Relaxed structures from a DFT study of an adlayer of CH3C on Co(0001)

They can include metastable forms and reference structures, such as a clean host or a free molecule. Learned potentials proposed many of the starting structures, and made any amorphous part.

A slab (C20Co64H30, net moment 86.2 μB), relaxed in rev-vdW-DF2 with the first 32 atoms held:
114
Lattice="9.913 0 0 -4.9565 8.5849 0 0 0 22.5" pbc="T T F"
Co 0 1.431 6
Co 2.478 1.431 6
Co 4.957 1.431 6
Co 7.435 1.431 6
Co -1.239 3.577 6
Co 1.239 3.577 6
Co 3.717 3.577 6
Co 6.196 3.577 6
Co -2.478 5.723 6
Co 0 5.723 6
Co 2.478 5.723 6
Co 4.957 5.723 6
Co -3.717 7.87 6
Co -1.239 7.87 6
Co 1.239 7.87 6
Co 3.717 7.87 6
Co 1.239 0.715 8.001
Co 3.717 0.715 8.001
Co 6.196 0.715 8.001
Co 8.674 0.715 8.001
Co 0 2.862 8.001
Co 2.478 2.862 8.001
Co 4.957 2.862 8.001
Co 7.435 2.862 8.001
Co -1.239 5.008 8.001
Co 1.239 5.008 8.001
Co 3.717 5.008 8.001
Co 6.196 5.008 8.001
Co -2.478 7.154 8.001
Co 0 7.154 8.001
Co 2.478 7.154 8.001
Co 4.957 7.154 8.001
Co -1.233 3.576 9.931
Co 0.002 1.435 9.957
Co 2.493 1.424 9.99
Co 7.432 1.43 10.022
Co 1.248 3.58 9.983
Co 3.718 3.582 9.989
Co 6.193 3.586 10.005
Co -2.497 5.717 10.011
Co -0.002 5.744 9.993
Co 2.492 5.713 10
Co -3.72 7.864 9.969
Co 1.232 7.869 10.02
Co 3.737 7.853 10.02
Co 4.963 1.424 10.051
Co 4.947 5.713 10.058
Co -1.239 7.879 10.057
Co 8.681 0.693 11.946
Co 1.187 5.017 11.937
Co 1.236 0.748 12.013
Co 0.012 2.849 11.997
Co 2.442 2.812 12.024
Co 7.437 2.89 12.022
Co -1.239 5.009 12.009
Co 2.465 7.182 12.03
Co 3.763 0.716 12.075
Co 4.977 2.856 12.057
Co 6.166 5.006 12.057
Co -2.476 7.142 12.059
Co 5.001 7.162 12.122
Co 3.666 4.99 12.221
Co -0.089 7.173 12.16
Co 6.234 0.736 12.285
C -1.204 3.574 13.21
C 2.271 5.79 13.208
C 1.195 2.147 13.258
C 6.242 2.362 13.323
C 3.676 3.382 13.271
C 4.984 5.731 13.326
C -1.35 6.318 13.3
C -3.638 7.978 13.257
C 2.69 8.522 13.27
C 4.906 0 13.387
C 1.84 5.778 14.626
C 1.125 2.141 14.734
C 3.601 3.188 14.732
C -1.137 3.57 14.68
C -3.522 8.066 14.723
C 3.081 8.507 14.697
C 6.297 2.544 14.787
C 4.989 5.696 14.813
C -1.453 6.231 14.771
H 1.157 6.607 14.781
C 4.899 0.028 14.877
H 3.541 2.121 14.944
H 1.295 4.856 14.862
H 3.761 7.677 14.862
H 2.3 0.09 14.976
H 8.572 0.839 14.976
H 6.357 3.606 15.024
H -0.253 4.091 15.037
H -2.315 5.625 15.046
H 0.24 1.616 15.083
H -1.107 2.565 15.087
H 1.961 1.66 15.223
H 7.146 2.045 15.248
H 1.088 3.14 15.159
H 2.741 3.677 15.181
H -1.972 4.05 15.164
H 4.166 5.114 15.197
H -0.573 5.788 15.24
H -3.366 7.117 15.202
H -1.602 7.182 15.249
H -4.397 8.508 15.201
H 3.978 0.432 15.324
H 5.71 0.625 15.263
H 5.426 2.185 15.309
H 4.457 3.546 15.28
H 5.903 5.27 15.253
H 4.86 6.666 15.282
H 0.098 7.641 15.34
H 2.641 5.883 15.369
H 2.259 8.38 15.412

A slab (C20Co64H30, net moment 87.2 μB), relaxed in rev-vdW-DF2 with the first 32 atoms held:
114
Lattice="9.913 0 0 -4.9565 8.5849 0 0 0 22.5" pbc="T T F"
Co 0 1.431 6
Co 2.478 1.431 6
Co 4.957 1.431 6
Co 7.435 1.431 6
Co -1.239 3.577 6
Co 1.239 3.577 6
Co 3.717 3.577 6
Co 6.196 3.577 6
Co -2.478 5.723 6
Co 0 5.723 6
Co 2.478 5.723 6
Co 4.957 5.723 6
Co -3.717 7.87 6
Co -1.239 7.87 6
Co 1.239 7.87 6
Co 3.717 7.87 6
Co 1.239 0.715 8.001
Co 3.717 0.715 8.001
Co 6.196 0.715 8.001
Co 8.674 0.715 8.001
Co 0 2.862 8.001
Co 2.478 2.862 8.001
Co 4.957 2.862 8.001
Co 7.435 2.862 8.001
Co -1.239 5.008 8.001
Co 1.239 5.008 8.001
Co 3.717 5.008 8.001
Co 6.196 5.008 8.001
Co -2.478 7.154 8.001
Co 0 7.154 8.001
Co 2.478 7.154 8.001
Co 4.957 7.154 8.001
Co -1.238 3.573 9.922
Co -0.01 1.415 9.991
Co 2.471 1.432 10.006
Co 4.959 1.431 10.004
Co 7.444 1.419 9.993
Co 1.241 3.588 9.992
Co 3.711 3.596 9.99
Co 6.189 3.588 9.988
Co -2.492 5.715 9.991
Co 0.013 5.72 9.989
Co -3.735 7.851 9.989
Co -1.241 7.862 10.004
Co 1.26 7.86 9.989
Co 2.492 5.73 10.085
Co 4.94 5.729 10.087
Co 3.716 7.849 10.086
Co 3.714 0.712 11.905
Co 1.256 0.741 12.033
Co 8.671 0.722 12.009
Co 6.183 0.782 12.04
Co 2.417 2.813 12.043
Co 4.974 2.825 12.028
Co -0.006 2.852 11.996
Co 7.429 2.863 11.995
Co -1.237 5.002 11.994
Co 1.225 4.997 12.004
Co 6.202 4.998 12.008
Co -2.418 7.12 12.039
Co -0.044 7.149 12.028
Co 3.719 4.942 12.284
Co 2.416 7.177 12.28
Co 5.002 7.181 12.286
C -1.24 3.57 13.199
C 1.143 2.139 13.265
C 6.237 2.221 13.263
C 3.698 3.279 13.283
C 2.343 5.633 13.345
C -1.203 6.355 13.262
C -3.462 7.991 13.285
C 0.992 8.023 13.281
C 3.703 8.017 13.349
C 5.092 5.645 13.353
C 1 2.066 14.735
C 6.244 2.374 14.733
C 3.579 2.937 14.717
C -1.246 3.566 14.672
C -1.076 6.262 14.731
C -3.119 8.06 14.722
C 0.747 8.288 14.716
H 2.773 0.042 14.833
H 4.744 0.227 14.817
H 3.601 1.843 14.818
C 2.137 5.455 14.803
C 5.327 5.56 14.816
C 3.645 8.27 14.809
H 8.234 0.696 15.021
H 0.106 1.499 14.985
H 6.199 3.43 14.99
H 1.444 4.63 15.004
H 6.383 5.366 15.04
H -0.141 5.768 14.986
H -1.224 2.561 15.082
H 2.656 3.29 15.143
H -2.129 4.046 15.084
H -0.391 4.087 15.093
H 6.466 0.326 15.152
H 1.83 1.595 15.237
H 5.419 1.887 15.229
H 7.138 1.972 15.206
H 0.897 3.041 15.209
H -1.874 5.685 15.194
H -2.966 7.084 15.151
H -1.085 7.215 15.237
H 4.768 4.76 15.292
H 3.061 5.243 15.347
H 1.713 6.33 15.288
H 5.044 6.47 15.35
H 2.997 7.57 15.341
H 4.613 8.195 15.298
H 4.35 3.316 15.382
H 0.69 7.426 15.374
H -3.839 8.537 15.379

A slab (C20Co64H30, net moment 86.8 μB), relaxed in rev-vdW-DF2 with the first 32 atoms held:
114
Lattice="9.913 0 0 -4.9565 8.5849 0 0 0 22.5" pbc="T T F"
Co 0 1.431 6
Co 2.478 1.431 6
Co 4.957 1.431 6
Co 7.435 1.431 6
Co -1.239 3.577 6
Co 1.239 3.577 6
Co 3.717 3.577 6
Co 6.196 3.577 6
Co -2.478 5.723 6
Co 0 5.723 6
Co 2.478 5.723 6
Co 4.957 5.723 6
Co -3.717 7.87 6
Co -1.239 7.87 6
Co 1.239 7.87 6
Co 3.717 7.87 6
Co 1.239 0.715 8.001
Co 3.717 0.715 8.001
Co 6.196 0.715 8.001
Co 8.674 0.715 8.001
Co 0 2.862 8.001
Co 2.478 2.862 8.001
Co 4.957 2.862 8.001
Co 7.435 2.862 8.001
Co -1.239 5.008 8.001
Co 1.239 5.008 8.001
Co 3.717 5.008 8.001
Co 6.196 5.008 8.001
Co -2.478 7.154 8.001
Co 0 7.154 8.001
Co 2.478 7.154 8.001
Co 4.957 7.154 8.001
Co 2.489 1.419 9.941
Co 7.427 1.428 9.942
Co 0.01 5.733 9.942
Co -0.003 1.426 9.997
Co 4.959 1.441 9.976
Co -1.235 3.583 9.998
Co 1.248 3.573 9.997
Co 3.722 3.587 10.048
Co 6.196 3.59 10.046
Co -2.485 5.717 10.048
Co 2.497 5.718 10.044
Co -3.725 7.857 10.046
Co -1.244 7.86 9.976
Co 1.254 7.864 9.976
Co 3.73 7.861 10.046
Co 4.961 5.722 10.063
Co 0.007 2.858 11.905
Co 1.23 0.73 12.027
Co 3.748 0.689 12
Co 6.171 0.706 12
Co 8.655 0.737 12.035
Co 2.472 2.825 12.037
Co 4.964 2.892 12.004
Co 7.463 2.862 12.026
Co -1.195 5.014 12.037
Co 1.241 4.986 12.024
Co -2.502 7.138 12.004
Co 2.512 7.134 12.005
Co 0.016 7.182 12.001
Co 3.664 4.977 12.337
Co 6.263 4.966 12.333
Co 4.967 7.219 12.337
C 2.522 1.362 13.217
C 7.372 1.428 13.218
C 0.052 5.782 13.219
C 0.007 8.583 13.246
C -0.016 0.31 13.324
C 2.227 4.117 13.323
C -2.19 4.152 13.323
C 4.957 4.125 13.396
C -3.562 6.512 13.396
C 3.584 6.527 13.4
C 2.545 1.191 14.681
C 7.212 1.494 14.681
C 0.189 5.886 14.682
C 0.01 8.58 14.725
C -0.12 0.638 14.763
C 1.999 3.856 14.762
C -1.847 4.079 14.76
H 2.505 0.131 14.917
H -0.095 1.731 14.879
H 6.314 2.06 14.918
H 1.043 3.329 14.879
H -0.912 3.512 14.871
C 4.909 3.875 14.857
H 1.128 6.379 14.92
C -3.315 6.59 14.856
C 3.401 6.694 14.862
H 7.107 0.514 15.14
H 4.998 0.997 15.145
H 3.447 1.59 15.138
H 4.542 2.866 15.08
H -0.606 6.466 15.143
H -2.256 6.772 15.073
H 2.714 7.517 15.091
H -0.874 8.105 15.143
H 0.863 8.05 15.14
H 8.874 0.284 15.198
H 1.73 1.669 15.199
H 8.033 1.963 15.197
H 2.769 3.236 15.19
H 0.183 4.939 15.197
H -1.693 5.053 15.193
H 5.88 3.952 15.34
H 2.985 5.815 15.349
H -3.862 7.393 15.344
H 0.661 0.251 15.41
H 7.343 3.597 15.411
H 4.265 4.578 15.39
H 1.947 4.723 15.413
H 6.31 5.68 15.388
H 4.337 6.898 15.389

A slab (C20Co64H30, net moment 86.4 μB), relaxed in rev-vdW-DF2 with the first 32 atoms held:
114
Lattice="9.913 0 0 -4.9565 8.5849 0 0 0 22.5" pbc="T T F"
Co 0 1.431 6
Co 2.478 1.431 6
Co 4.957 1.431 6
Co 7.435 1.431 6
Co -1.239 3.577 6
Co 1.239 3.577 6
Co 3.717 3.577 6
Co 6.196 3.577 6
Co -2.478 5.723 6
Co 0 5.723 6
Co 2.478 5.723 6
Co 4.957 5.723 6
Co -3.717 7.87 6
Co -1.239 7.87 6
Co 1.239 7.87 6
Co 3.717 7.87 6
Co 1.239 0.715 8.001
Co 3.717 0.715 8.001
Co 6.196 0.715 8.001
Co 8.674 0.715 8.001
Co 0 2.862 8.001
Co 2.478 2.862 8.001
Co 4.957 2.862 8.001
Co 7.435 2.862 8.001
Co -1.239 5.008 8.001
Co 1.239 5.008 8.001
Co 3.717 5.008 8.001
Co 6.196 5.008 8.001
Co -2.478 7.154 8.001
Co 0 7.154 8.001
Co 2.478 7.154 8.001
Co 4.957 7.154 8.001
Co -1.228 3.571 9.922
Co 0.006 1.422 9.984
Co 2.495 1.421 9.997
Co 7.427 1.422 9.982
Co 1.249 3.576 9.984
Co 3.72 3.587 9.986
Co 6.197 3.592 9.998
Co -2.49 5.715 9.998
Co 0.004 5.734 9.982
Co 2.5 5.715 10.022
Co -3.724 7.862 9.986
Co 1.245 7.866 10.013
Co 3.735 7.855 10.021
Co 4.952 1.427 10.056
Co 4.947 5.729 10.083
Co -1.238 7.875 10.056
Co 8.652 0.747 11.941
Co 1.201 5.011 11.941
Co 1.272 0.756 12.035
Co 0.025 2.848 12.003
Co 2.459 2.813 12.035
Co 7.449 2.863 11.993
Co -1.233 4.995 11.993
Co 6.178 5.018 12.041
Co 2.468 7.16 12.047
Co 3.762 0.69 12.104
Co 6.17 0.762 12.126
Co 4.993 2.863 12.051
Co -2.461 7.122 12.052
Co -0.052 7.154 12.127
Co 3.685 4.97 12.242
Co 4.973 7.201 12.242
C -1.213 3.563 13.198
C 2.276 5.749 13.231
C 3.594 8.032 13.23
C 1.209 2.164 13.272
C 6.275 2.274 13.28
C 3.703 3.359 13.283
C -1.309 6.307 13.28
C -3.536 7.991 13.284
C 5.026 5.684 13.353
C 0.078 8.541 13.351
C 1.171 2.186 14.75
C 6.331 2.405 14.748
C 3.673 3.171 14.746
C -1.149 3.526 14.668
C 1.911 5.75 14.665
C -1.393 6.195 14.748
C -3.388 8.11 14.747
C 3.409 8.351 14.664
C 5.113 5.634 14.834
C 0.082 8.539 14.841
H 8.806 0.74 14.907
H 1.283 4.885 14.909
H 1.335 6.641 14.897
H 2.35 8.41 14.892
H 2.453 0.121 14.974
H 3.6 2.106 14.972
H -1.133 2.507 15.041
H 6.415 3.456 15.017
H -0.259 4.023 15.04
H -2.26 5.595 15.019
H 0.291 1.687 15.148
H 1.162 3.197 15.149
H 2.011 1.7 15.222
H 7.176 1.876 15.19
H 4.56 3.518 15.248
H 2.84 3.677 15.228
H -1.977 4.004 15.174
H 6.011 5.121 15.208
H -0.511 5.728 15.19
H -3.246 7.168 15.247
H -4.244 8.578 15.229
H 5.911 0.433 15.265
H 4.17 0.453 15.301
H 5.452 2.049 15.255
H 4.268 5.134 15.29
H 5.114 6.616 15.289
H -1.525 7.133 15.255
H 0.106 7.543 15.265
H 2.755 5.747 15.364
H 3.829 7.62 15.365

A slab (C22Co64H33, net moment 84 μB), relaxed in rev-vdW-DF2 with the first 32 atoms held:
119
Lattice="9.913 0 0 -4.9565 8.5849 0 0 0 22.5" pbc="T T F"
Co 0 1.431 6
Co 2.478 1.431 6
Co 4.957 1.431 6
Co 7.435 1.431 6
Co -1.239 3.577 6
Co 1.239 3.577 6
Co 3.717 3.577 6
Co 6.196 3.577 6
Co -2.478 5.723 6
Co 0 5.723 6
Co 2.478 5.723 6
Co 4.957 5.723 6
Co -3.717 7.87 6
Co -1.239 7.87 6
Co 1.239 7.87 6
Co 3.717 7.87 6
Co 1.239 0.715 8.001
Co 3.717 0.715 8.001
Co 6.196 0.715 8.001
Co 8.674 0.715 8.001
Co 0 2.862 8.001
Co 2.478 2.862 8.001
Co 4.957 2.862 8.001
Co 7.435 2.862 8.001
Co -1.239 5.008 8.001
Co 1.239 5.008 8.001
Co 3.717 5.008 8.001
Co 6.196 5.008 8.001
Co -2.478 7.154 8.001
Co 0 7.154 8.001
Co 2.478 7.154 8.001
Co 4.957 7.154 8.001
Co -1.24 3.561 9.944
Co 0.019 5.756 9.941
Co 2.457 1.406 10.034
Co 4.959 1.424 10.008
Co 7.43 1.431 9.972
Co 1.244 3.551 9.982
Co 3.716 3.567 10.019
Co 6.185 3.58 10.018
Co -2.504 5.747 9.981
Co 2.514 5.735 9.97
Co -3.744 7.885 10.046
Co -1.25 7.866 9.955
Co 1.24 7.881 9.984
Co 3.717 7.878 10.048
Co -0.01 1.413 10.056
Co 4.971 5.734 10.06
Co 1.366 4.949 11.86
Co -1.25 4.98 11.855
Co 3.695 0.72 12.035
Co 6.243 0.754 12.033
Co 0.041 2.867 11.967
Co 7.48 2.909 12.039
Co 2.493 7.103 12.037
Co -2.554 7.179 12.047
Co 8.642 0.751 12.138
Co 2.47 2.767 12.126
Co 4.901 2.852 12.091
Co 3.813 4.972 12.112
Co -0.038 7.23 12.063
Co 1.102 0.755 12.279
Co 6.266 4.988 12.256
Co 4.869 7.17 12.346
C 0.027 5.656 12.918
C 1.285 7.888 13.2
C 7.414 1.564 13.277
C 3.756 2.033 13.307
C -2.188 4.288 13.277
C -1.37 7.914 13.257
C 1.15 2.292 13.36
C 5.001 4.182 13.378
C 3.453 6.263 13.376
C -3.628 6.495 13.374
C 9.719 0.1 13.482
H 1.673 4.774 13.823
C 0.631 5.054 14.084
H 0.134 4.124 14.218
C 7.177 1.802 14.72
C -1.877 4.502 14.723
C -1.227 7.848 14.731
C 1.394 7.951 14.66
H 6.104 1.925 14.815
C 3.63 1.962 14.775
C 1.003 2.481 14.846
H -1.461 5.494 14.832
C 3.21 5.886 14.812
C -3.635 6.765 14.815
C 5.165 4.126 14.852
H 3.017 4.817 14.867
H -3.442 7.817 14.87
H 2.435 8.016 14.928
C 9.512 0.202 14.958
H 2.929 1.184 15.033
H 0.647 5.58 15.046
H 5.883 0.242 15.077
H -0.042 2.621 15.138
H 7.664 2.693 15.065
H 5.839 3.33 15.115
H -1.125 3.835 15.144
H -0.916 6.862 15.084
H -0.485 8.537 15.066
H 9.035 1.131 15.211
H 3.218 2.87 15.199
H 1.551 3.346 15.23
H 5.602 5.027 15.241
H 0.941 7.122 15.196
H 4.557 1.758 15.323
H 2.357 6.334 15.287
H 5.307 6.658 15.273
H 3.938 7.974 15.344
H -2.078 8.127 15.336
H 1.346 1.633 15.436
H 7.196 4.429 15.404
H 7.439 1.057 15.457
H 4.296 3.966 15.469
H 4.026 6.069 15.51
H -2.913 6.269 15.456
H 0.485 0.188 15.592

A slab (C22Co64H33, net moment 87.1 μB), relaxed in rev-vdW-DF2 with the first 32 atoms held:
119
Lattice="9.913 0 0 -4.9565 8.5849 0 0 0 22.5" pbc="T T F"
Co 0 1.431 6
Co 2.478 1.431 6
Co 4.957 1.431 6
Co 7.435 1.431 6
Co -1.239 3.577 6
Co 1.239 3.577 6
Co 3.717 3.577 6
Co 6.196 3.577 6
Co -2.478 5.723 6
Co 0 5.723 6
Co 2.478 5.723 6
Co 4.957 5.723 6
Co -3.717 7.87 6
Co -1.239 7.87 6
Co 1.239 7.87 6
Co 3.717 7.87 6
Co 1.239 0.715 8.001
Co 3.717 0.715 8.001
Co 6.196 0.715 8.001
Co 8.674 0.715 8.001
Co 0 2.862 8.001
Co 2.478 2.862 8.001
Co 4.957 2.862 8.001
Co 7.435 2.862 8.001
Co -1.239 5.008 8.001
Co 1.239 5.008 8.001
Co 3.717 5.008 8.001
Co 6.196 5.008 8.001
Co -2.478 7.154 8.001
Co 0 7.154 8.001
Co 2.478 7.154 8.001
Co 4.957 7.154 8.001
Co -1.237 3.576 9.942
Co 0.037 1.426 9.992
Co 7.399 1.426 9.991
Co 1.262 3.547 9.992
Co 6.175 3.547 9.991
Co 3.718 3.561 9.997
Co 2.494 5.73 9.99
Co 4.945 5.73 9.991
Co -2.463 5.756 9.991
Co -0.013 5.757 9.991
Co -3.703 7.877 9.997
Co 1.229 7.875 9.996
Co 3.719 7.853 9.99
Co 2.517 1.408 10.081
Co 4.919 1.408 10.078
Co -1.238 7.913 10.078
Co 8.676 0.789 11.853
Co 1.175 4.969 11.853
Co 6.265 4.967 11.854
Co 1.279 0.758 12.126
Co 6.16 0.757 12.124
Co 2.46 2.805 12.126
Co 4.981 2.806 12.122
Co 0.008 2.857 12.051
Co 7.432 2.857 12.05
Co 3.721 4.944 12.102
Co -1.237 5.012 12.05
Co -2.418 7.16 12.122
Co -0.054 7.164 12.124
Co 2.426 7.184 12.099
Co 5.014 7.182 12.102
Co 3.717 0.715 12.893
C 2.363 5.652 13.09
C 5.081 5.651 13.093
C 3.721 8.005 13.09
C -1.234 3.574 13.249
C 1.155 2.194 13.35
C 6.283 2.197 13.346
C 3.721 3.442 13.335
C -1.239 6.337 13.346
C -3.598 7.932 13.334
C 1.135 7.93 13.335
C 8.678 0.192 14.335
H -0.364 0.822 14.293
H 7.812 0.827 14.291
H 1.579 4.197 14.29
H 5.853 4.201 14.307
C 1.693 5.266 14.335
C 5.741 5.269 14.344
H -3.19 5.703 14.306
H 0.712 5.702 14.292
C 3.722 0.712 14.563
C -1.238 3.576 14.726
C 1.155 2.194 14.846
C 6.282 2.192 14.841
C 3.718 3.616 14.823
C -1.236 6.34 14.841
C -3.75 7.847 14.823
C 1.283 7.844 14.824
H -1.238 2.566 15.136
H -2.114 4.081 15.132
H -0.364 4.082 15.137
H 3.718 4.663 15.101
H 2.189 7.319 15.104
H 5.254 7.328 15.101
H 2.049 1.679 15.174
H 5.388 1.673 15.163
H -1.235 7.374 15.164
H 1.157 0.219 15.316
H 6.295 0.215 15.318
H 0.307 1.709 15.329
H 7.131 1.707 15.323
H 1.15 3.172 15.328
H 2.862 3.185 15.316
H 4.572 3.184 15.321
H 6.284 3.168 15.328
H 2.16 5.534 15.293
H 5.267 5.545 15.297
H -2.079 5.849 15.327
H -0.391 5.849 15.324
H -2.952 7.32 15.32
H 0.48 7.322 15.318
H 3.719 8.238 15.293
C 3.721 0.713 16.067
H 2.837 0.199 16.479
H 4.607 0.205 16.48
H 3.717 1.736 16.479

A slab (C22Co64H33, net moment 83.7 μB), relaxed in rev-vdW-DF2 with the first 32 atoms held:
119
Lattice="9.913 0 0 -4.9565 8.5849 0 0 0 22.5" pbc="T T F"
Co 0 1.431 6
Co 2.478 1.431 6
Co 4.957 1.431 6
Co 7.435 1.431 6
Co -1.239 3.577 6
Co 1.239 3.577 6
Co 3.717 3.577 6
Co 6.196 3.577 6
Co -2.478 5.723 6
Co 0 5.723 6
Co 2.478 5.723 6
Co 4.957 5.723 6
Co -3.717 7.87 6
Co -1.239 7.87 6
Co 1.239 7.87 6
Co 3.717 7.87 6
Co 1.239 0.715 8.001
Co 3.717 0.715 8.001
Co 6.196 0.715 8.001
Co 8.674 0.715 8.001
Co 0 2.862 8.001
Co 2.478 2.862 8.001
Co 4.957 2.862 8.001
Co 7.435 2.862 8.001
Co -1.239 5.008 8.001
Co 1.239 5.008 8.001
Co 3.717 5.008 8.001
Co 6.196 5.008 8.001
Co -2.478 7.154 8.001
Co 0 7.154 8.001
Co 2.478 7.154 8.001
Co 4.957 7.154 8.001
Co 7.418 1.435 9.936
Co 3.707 7.866 9.948
Co 4.95 1.444 10.024
Co 0.004 1.457 10.002
Co -1.249 3.593 9.988
Co 1.246 3.586 10.031
Co 3.71 3.563 10.033
Co 6.204 3.573 9.998
Co -2.458 5.741 9.97
Co -0.004 5.709 10
Co 2.478 5.708 9.972
Co 4.956 5.708 9.979
Co 1.245 7.849 10.023
Co -3.694 7.922 9.972
Co -1.221 7.875 10.038
Co 2.496 1.439 10.085
Co 8.627 0.711 11.913
Co 5.034 7.165 11.856
Co 6.139 0.663 12.034
Co 7.414 2.792 12.015
Co 6.199 5.019 12.002
Co 2.533 7.092 12.028
Co -2.516 7.246 12.048
Co -0.009 2.866 12.055
Co 4.933 2.924 12.13
Co -1.257 5.02 12.149
Co 1.291 5.026 12.079
Co 3.787 4.979 12.059
Co 0.028 7.132 12.082
Co 1.256 0.807 12.155
Co 2.49 2.836 12.222
Co 3.743 0.692 12.32
C 3.823 7.879 13.03
C 7.385 1.335 13.187
C -1.307 3.505 13.241
C -2.59 5.828 13.227
C 5.072 4.412 13.314
C 0.057 5.713 13.3
C 2.584 5.674 13.261
C 3.809 2.211 13.418
C 1.114 2.303 13.374
C 0.147 8.444 13.36
C -2.606 8.534 13.409
H 5.332 7.143 14.206
H 0.066 0.278 14.343
C 4.544 7.892 14.309
C 7.491 0.999 14.624
C -1.615 3.421 14.68
C 2.811 5.787 14.716
C -2.534 6.09 14.67
H 2.35 8.527 14.697
C 0.972 2.485 14.847
H 7.223 3.343 14.773
C 5.216 4.577 14.784
C 0.241 5.551 14.756
H -1.664 6.701 14.822
C 0.24 8.287 14.826
C 2.242 0.081 14.897
C 4.019 2.283 14.883
H 3.852 5.961 14.875
H 8.484 1.108 15.044
H 0.349 3.337 15.028
H 0.792 4.649 14.951
H 5.43 5.604 15.035
H -3.356 6.685 15.028
H 2.205 1.118 15.124
H 5.075 2.44 15.102
H 1.144 7.771 15.118
H -1.213 2.566 15.179
H 6.031 3.99 15.206
H 0.844 6.31 15.191
H 2.353 6.653 15.203
H -0.552 7.67 15.227
H 6.799 1.536 15.281
H 3.456 3.097 15.339
H -1.272 4.236 15.289
H 2.534 4.892 15.288
H 4.019 7.724 15.255
H 5.226 0.615 15.404
H 3.734 1.405 15.437
H 0.467 1.666 15.38
H 1.89 2.706 15.395
H 4.367 4.332 15.395
H -2.499 5.252 15.354
H -0.629 5.565 15.396
H -3.605 8.271 15.377
H -1.901 8.282 15.497

A slab (C22Co64H33, net moment 83.4 μB), relaxed in rev-vdW-DF2 with the first 32 atoms held:
119
Lattice="9.913 0 0 -4.9565 8.5849 0 0 0 22.5" pbc="T T F"
Co 0 1.431 6
Co 2.478 1.431 6
Co 4.957 1.431 6
Co 7.435 1.431 6
Co -1.239 3.577 6
Co 1.239 3.577 6
Co 3.717 3.577 6
Co 6.196 3.577 6
Co -2.478 5.723 6
Co 0 5.723 6
Co 2.478 5.723 6
Co 4.957 5.723 6
Co -3.717 7.87 6
Co -1.239 7.87 6
Co 1.239 7.87 6
Co 3.717 7.87 6
Co 1.239 0.715 8.001
Co 3.717 0.715 8.001
Co 6.196 0.715 8.001
Co 8.674 0.715 8.001
Co 0 2.862 8.001
Co 2.478 2.862 8.001
Co 4.957 2.862 8.001
Co 7.435 2.862 8.001
Co -1.239 5.008 8.001
Co 1.239 5.008 8.001
Co 3.717 5.008 8.001
Co 6.196 5.008 8.001
Co -2.478 7.154 8.001
Co 0 7.154 8.001
Co 2.478 7.154 8.001
Co 4.957 7.154 8.001
Co 0.017 1.446 9.943
Co -3.709 7.871 9.948
Co 2.496 1.436 10.005
Co 4.95 1.433 9.987
Co 7.415 1.46 9.983
Co -1.255 3.592 10.005
Co 1.239 3.569 10.042
Co 3.704 3.587 10.031
Co 6.189 3.589 9.99
Co -2.469 5.715 10.028
Co 0.003 5.685 9.978
Co 2.48 5.717 10.035
Co 4.972 5.711 10.023
Co 1.237 7.833 9.981
Co -1.255 7.854 9.988
Co 3.73 7.863 10.003
Co 8.631 0.777 11.88
Co 6.163 0.608 11.977
Co 1.208 0.777 11.997
Co 4.891 2.819 12.047
Co -0.013 7.124 11.993
Co -2.524 7.202 12.042
Co 4.979 7.169 12.039
Co 3.781 0.693 12.064
Co -0.068 2.829 12.063
Co 7.367 2.878 12.095
Co 1.313 4.989 12.1
Co 6.199 5.015 12.1
Co 2.587 7.199 12.105
Co -1.218 4.988 12.199
Co 3.688 5.069 12.154
Co 2.459 2.862 12.27
C 7.473 0.123 13.144
C 6.044 3.567 13.248
C 0.119 5.778 13.247
C -3.758 8.004 13.225
C 3.762 2.034 13.339
C 1.065 2.087 13.305
C -2.493 5.832 13.285
C 3.842 6.514 13.33
C 0.023 8.452 13.25
C -1.282 3.436 13.354
C 2.524 4.364 13.44
H 8.807 0.966 14.44
C 7.76 0.676 14.472
H 7.16 1.577 14.549
H 4.67 3.612 14.712
C 5.738 3.643 14.688
C 0.396 5.8 14.682
C -2.365 6.066 14.74
C -3.78 8.21 14.685
C 0.302 8.427 14.7
C 3.679 1.835 14.805
C 0.856 2.231 14.753
C -1.456 3.441 14.841
H 1.354 6.287 14.772
C 3.877 6.737 14.788
H 0.389 0.308 14.945
H 0.73 3.282 14.931
C 2.675 4.433 14.938
H -1.965 7.063 14.91
H 1.121 7.759 14.894
H 2.105 0.065 15.036
H 3.262 0.859 15.011
H 4.252 7.719 14.988
H 5.612 0.792 15.07
H -0.061 1.796 15.118
H 7.528 3.898 15.087
H 0.528 4.804 15.075
H 6.006 4.564 15.201
H -1.7 5.394 15.242
H 8.398 2.479 15.331
H 3.061 2.554 15.295
H 6.09 2.806 15.306
H 3.699 4.375 15.278
H -3.301 5.986 15.29
H 4.509 6.024 15.332
H -0.275 6.323 15.349
H 2.899 6.763 15.272
H -3.95 7.36 15.319
H -0.535 8.121 15.339
H 7.596 0.079 15.373
H 1.614 1.849 15.425
H 4.593 1.882 15.371
H -0.722 3.985 15.425
H 2.35 5.342 15.393
H 2.121 3.708 15.518
